Relaxed crystal structures

ErIr2Si2 (I4/mmm), relaxed in r2SCAN:
{"group": "I4/mmm", "cell": {"a": 4.05, "c": 9.856}, "sites": [["Er", "2a", 0, 0, 0], ["Ir", "4d", 0, 0.5, 0.25], ["Si", "4e", 0, 0, 0.3787]]}

ErOs2Si2 (I4/mmm), relaxed in r2SCAN:
{"group": "I4/mmm", "cell": {"a": 4.152, "c": 9.537}, "sites": [["Er", "2a", 0, 0, 0], ["Os", "4d", 0, 0.5, 0.25], ["Si", "4e", 0, 0, 0.3716]]}

ErReSi3 (P63/mmc), relaxed in r2SCAN:
{"group": "P6_3/mmc", "cell": {"a": 5.747, "c": 5.921}, "sites": [["Er", "2d", "1/3", "2/3", 0.75], ["Re", "2a", 0, 0, 0], ["Si", "6h", 0.1966, 0.3932, 0.25]]}

ErWSi3 (P63/mmc), relaxed in r2SCAN:
{"group": "P6_3/mmc", "cell": {"a": 5.987, "c": 5.543}, "sites": [["Er", "2d", "1/3", "2/3", 0.75], ["W", "2a", 0, 0, 0], ["Si", "6h", 0.2032, 0.4064, 0.25]]}

ErAlSi (Cmcm), relaxed in r2SCAN:
{"group": "Cmcm", "cell": {"a": 3.961, "b": 10.185, "c": 5.644}, "sites": [["Er", "4c", 0, 0.3059, 0.25], ["Al", "4a", 0, 0, 0], ["Si", "4c", 0, 0.6006, 0.25]]}

ErReSi (Cmcm), relaxed in r2SCAN:
{"group": "Cmcm", "cell": {"a": 3.946, "b": 10.296, "c": 5.349}, "sites": [["Er", "4c", 0, 0.2993, 0.25], ["Re", "4a", 0, 0, 0], ["Si", "4c", 0, 0.586, 0.25]]}

ErOsSi (Cmcm), relaxed in r2SCAN:
{"group": "Cmcm", "cell": {"a": 3.77, "b": 10.291, "c": 5.484}, "sites": [["Er", "4c", 0, 0.3059, 0.25], ["Os", "4a", 0, 0, 0], ["Si", "4c", 0, 0.588, 0.25]]}

ErPt2Si2 (P4/nmm), relaxed in r2SCAN:
{"group": "P4/nmm", "origin": 2, "cell": {"a": 4.137, "c": 9.884}, "sites": [["Er", "2c", 0.25, 0.25, 0.7484], ["Pt", "2a", 0.75, 0.25, 0], ["Pt", "2c", 0.25, 0.25, 0.3742], ["Si", "2b", 0.75, 0.25, 0.5], ["Si", "2c", 0.25, 0.25, 0.1349]]}

ErRe2Si2 (Pmmn), relaxed in r2SCAN:
{"group": "Pmmn", "origin": 2, "cell": {"a": 3.891, "b": 5.422, "c": 8.043}, "sites": [["Er", "2b", 0.25, 0.75, 0.94], ["Re", "4e", 0.25, -0.0019, 0.3239], ["Si", "2a", 0.25, 0.25, 0.7882], ["Si", "2b", 0.25, 0.75, 0.5818]]}

ScRe2Si2 (Pmmn), relaxed in r2SCAN:
{"group": "Pmmn", "origin": 2, "cell": {"a": 3.881, "b": 5.335, "c": 7.775}, "sites": [["Sc", "2b", 0.25, 0.75, 0.9408], ["Re", "4e", 0.25, -0.0009, 0.3113], ["Si", "2a", 0.25, 0.25, 0.8007], ["Si", "2b", 0.25, 0.75, 0.5811]]}

Er5Si3 (P63/mcm), relaxed in r2SCAN:
{"group": "P6_3/mcm", "cell": {"a": 8.325, "c": 6.269}, "sites": [["Er", "4d", "1/3", "2/3", 0], ["Er", "6g", 0.2426, 0, 0.25], ["Si", "6g", 0.606, 0, 0.25]]}

Er3Re2Si3 (P63/mcm), relaxed in r2SCAN:
{"group": "P6_3/mcm", "cell": {"a": 7.907, "c": 5.269}, "sites": [["Re", "4d", "1/3", "2/3", 0], ["Er", "6g", 0.2494, 0, 0.25], ["Si", "6g", 0.5956, 0, 0.25]]}

Er2TiRe2Si3 (Cmcm), relaxed in r2SCAN:
{"group": "Cmcm", "cell": {"a": 13.061, "b": 7.86, "c": 5.193}, "sites": [["Re", "8e", 0.3311, 0, 0], ["Ti", "4c", 0, 0.2702, 0.25], ["Er", "8g", 0.1191, 0.8803, 0.25], ["Si", "4c", 0, 0.5927, 0.25], ["Si", "8g", 0.1968, 0.207, 0.25]]}

Er2TiRe2Si3 (Cmcm), relaxed in PBEsol:
{"group": "Cmcm", "cell": {"a": 12.985, "b": 7.823, "c": 5.164}, "sites": [["Re", "8e", 0.3316, 0, 0], ["Ti", "4c", 0, 0.2697, 0.25], ["Er", "8g", 0.1185, 0.8809, 0.25], ["Si", "4c", 0, 0.5928, 0.25], ["Si", "8g", 0.1974, 0.2072, 0.25]]}

Er2TiIr2Si3 (Cmcm), relaxed in r2SCAN:
{"group": "Cmcm", "cell": {"a": 12.963, "b": 7.646, "c": 5.38}, "sites": [["Ir", "8e", 0.3269, 0, 0], ["Ti", "4c", 0, 0.2648, 0.25], ["Er", "8g", 0.121, 0.8753, 0.25], ["Si", "4c", 0, 0.5834, 0.25], ["Si", "8g", 0.1947, 0.2105, 0.25]]}

Er2Re3Si3 (I4/m), relaxed in r2SCAN:
{"group": "I4/m", "cell": {"a": 10.026, "c": 5.207}, "sites": [["Er", "8h", 0.086, 0.2274, 0], ["Re", "8h", 0.2935, 0.4256, 0], ["Re", "4d", 0, 0.5, 0.25], ["Si", "8h", 0.169, 0.6405, 0], ["Si", "4e", 0, 0, 0.27]]}

Er2Ti2ReSi3 (I4/m), relaxed in r2SCAN:
{"group": "I4/m", "cell": {"a": 10.383, "c": 5.218}, "sites": [["Er", "8h", 0.0885, 0.2272, 0], ["Ti", "8h", 0.2868, 0.4238, 0], ["Re", "4d", 0, 0.5, 0.25], ["Si", "8h", 0.1519, 0.6449, 0], ["Si", "4e", 0, 0, 0.2608]]}

Er2Re2BeSi3 (Cmcm), relaxed in r2SCAN:
{"group": "Cmcm", "cell": {"a": 12.915, "b": 7.739, "c": 5.216}, "sites": [["Re", "8e", 0.3236, 0, 0], ["Be", "4c", 0, 0.1902, 0.25], ["Er", "8g", 0.1181, 0.8702, 0.25], ["Si", "4c", 0, 0.5697, 0.25], ["Si", "8g", 0.1887, 0.2092, 0.25]]}

Er3ReSi2 (P63/mcm), relaxed in r2SCAN:
{"group": "P6_3/mcm", "cell": {"a": 8.035, "c": 4.947}, "sites": [["Er", "6g", 0.33, 0, 0.25], ["Re", "2b", 0, 0, 0], ["Si", "4d", "1/3", "2/3", 0]]}

Er3OsSi2 (P63/mcm), relaxed in r2SCAN:
{"group": "P6_3/mcm", "cell": {"a": 7.866, "c": 5.092}, "sites": [["Er", "6g", 0.3291, 0, 0.25], ["Os", "2b", 0, 0, 0], ["Si", "4d", "1/3", "2/3", 0]]}
